Relaxed structures from a DFT study of AlH2 adsorbed on Pt(111)

They can include metastable forms and reference structures, such as a clean host or a free molecule. Learned potentials proposed many of the starting structures, and made any amorphous part.

A slab (AlH2Pt76), relaxed in rev-vdW-DF2 with the first 38 atoms held:
79
Lattice="12.1874 0 0 -6.0937 10.5546 0 0 0 22.5" pbc="T T F"
Pt 0 0 6
Pt 4.811 0.555 6
Pt 9.622 1.111 6
Pt 2.245 1.667 6
Pt 7.056 2.222 6
Pt -0.321 2.777 6
Pt 4.49 3.333 6
Pt 9.301 3.889 6
Pt 1.924 4.444 6
Pt 6.735 5 6
Pt -0.641 5.555 6
Pt 4.169 6.111 6
Pt -3.207 6.666 6
Pt 1.604 7.222 6
Pt 6.414 7.777 6
Pt -0.962 8.333 6
Pt 3.849 8.888 6
Pt -3.528 9.444 6
Pt 1.283 9.999 6
Pt 3.207 0.37 8.283
Pt 8.018 0.926 8.283
Pt 0.641 1.481 8.283
Pt 5.452 2.037 8.283
Pt 10.263 2.592 8.283
Pt 2.886 3.148 8.283
Pt 7.697 3.703 8.283
Pt 0.321 4.259 8.283
Pt 5.132 4.814 8.283
Pt -2.245 5.37 8.283
Pt 2.566 5.925 8.283
Pt 7.377 6.481 8.283
Pt 0 7.036 8.283
Pt 4.811 7.592 8.283
Pt -2.566 8.147 8.283
Pt 2.245 8.703 8.283
Pt -5.132 9.258 8.283
Pt -0.321 9.814 8.283
Pt 4.49 10.369 8.283
Pt 1.613 0.194 10.527
Pt 6.41 0.749 10.54
Pt 11.238 1.303 10.537
Pt 8.662 2.411 10.532
Pt -1.268 4.073 10.542
Pt 8.342 5.182 10.531
Pt 5.773 6.295 10.537
Pt -1.593 6.85 10.53
Pt 3.208 7.404 10.537
Pt -4.164 7.965 10.532
Pt 0.642 8.517 10.533
Pt 5.454 9.076 10.535
Pt -1.922 9.639 10.538
Pt 2.887 10.189 10.535
Pt 3.853 1.878 10.599
Pt 1.308 2.979 10.599
Pt 6.079 3.523 10.565
Pt 3.527 4.619 10.62
Pt 0.981 5.728 10.566
Pt 4.843 0.532 12.836
Pt 9.636 1.121 12.83
Pt 7.121 2.222 12.834
Pt -0.345 2.782 12.838
Pt 9.317 3.909 12.835
Pt 6.793 5.046 12.832
Pt -0.677 5.599 12.837
Pt 4.201 6.186 12.824
Pt -3.194 6.687 12.827
Pt 1.603 7.299 12.836
Pt 6.435 7.8 12.83
Pt -0.954 8.347 12.836
Pt 3.857 8.921 12.833
Pt -3.518 9.432 12.833
Pt 1.298 10.026 12.833
Pt 6.089 10.553 12.829
Pt 2.218 1.579 12.887
Pt 4.626 3.366 12.997
Pt 1.86 4.569 12.997
Al 2.831 3.023 14.647
H 4.887 3.468 14.576
H 1.765 4.822 14.58

A slab (AlH2Pt76), relaxed in rev-vdW-DF2 with the first 38 atoms held:
79
Lattice="12.1874 0 0 -6.0937 10.5546 0 0 0 22.5" pbc="T T F"
Pt 0 0 6
Pt 4.811 0.555 6
Pt 9.622 1.111 6
Pt 2.245 1.667 6
Pt 7.056 2.222 6
Pt -0.321 2.777 6
Pt 4.49 3.333 6
Pt 9.301 3.889 6
Pt 1.924 4.444 6
Pt 6.735 5 6
Pt -0.641 5.555 6
Pt 4.169 6.111 6
Pt -3.207 6.666 6
Pt 1.604 7.222 6
Pt 6.414 7.777 6
Pt -0.962 8.333 6
Pt 3.849 8.888 6
Pt -3.528 9.444 6
Pt 1.283 9.999 6
Pt 3.207 0.37 8.283
Pt 8.018 0.926 8.283
Pt 0.641 1.481 8.283
Pt 5.452 2.037 8.283
Pt 10.263 2.592 8.283
Pt 2.886 3.148 8.283
Pt 7.697 3.703 8.283
Pt 0.321 4.259 8.283
Pt 5.132 4.814 8.283
Pt -2.245 5.37 8.283
Pt 2.566 5.925 8.283
Pt 7.377 6.481 8.283
Pt 0 7.036 8.283
Pt 4.811 7.592 8.283
Pt -2.566 8.147 8.283
Pt 2.245 8.703 8.283
Pt -5.132 9.258 8.283
Pt -0.321 9.814 8.283
Pt 4.49 10.369 8.283
Pt 1.605 0.19 10.535
Pt 6.41 0.742 10.541
Pt 11.228 1.298 10.534
Pt 3.848 1.858 10.543
Pt 8.657 2.409 10.532
Pt 6.087 3.522 10.542
Pt -1.28 4.074 10.542
Pt 8.331 5.186 10.534
Pt -1.601 6.847 10.533
Pt -4.175 7.961 10.53
Pt 0.643 8.509 10.53
Pt 5.446 9.071 10.544
Pt -1.924 9.626 10.533
Pt 2.881 10.181 10.532
Pt 1.298 2.977 10.572
Pt 3.522 4.638 10.637
Pt 0.974 5.725 10.573
Pt 5.752 6.29 10.572
Pt 3.211 7.392 10.573
Pt 0.002 0.017 12.833
Pt 4.817 0.515 12.841
Pt 9.614 1.129 12.83
Pt 2.244 1.641 12.835
Pt 7.095 2.209 12.842
Pt -0.367 2.754 12.834
Pt 9.294 3.896 12.834
Pt 6.763 5.001 12.833
Pt -0.706 5.59 12.841
Pt -3.219 6.682 12.832
Pt 1.564 7.274 12.833
Pt 6.461 7.825 12.832
Pt -0.973 8.338 12.837
Pt 3.835 8.966 12.838
Pt -3.515 9.45 12.831
Pt 1.277 10.013 12.836
Pt 4.572 3.23 12.866
Pt 1.795 4.445 12.979
Pt 4.209 6.247 12.976
H 1.504 4.464 14.555
Al 3.633 4.504 14.614
H 4.266 6.534 14.553
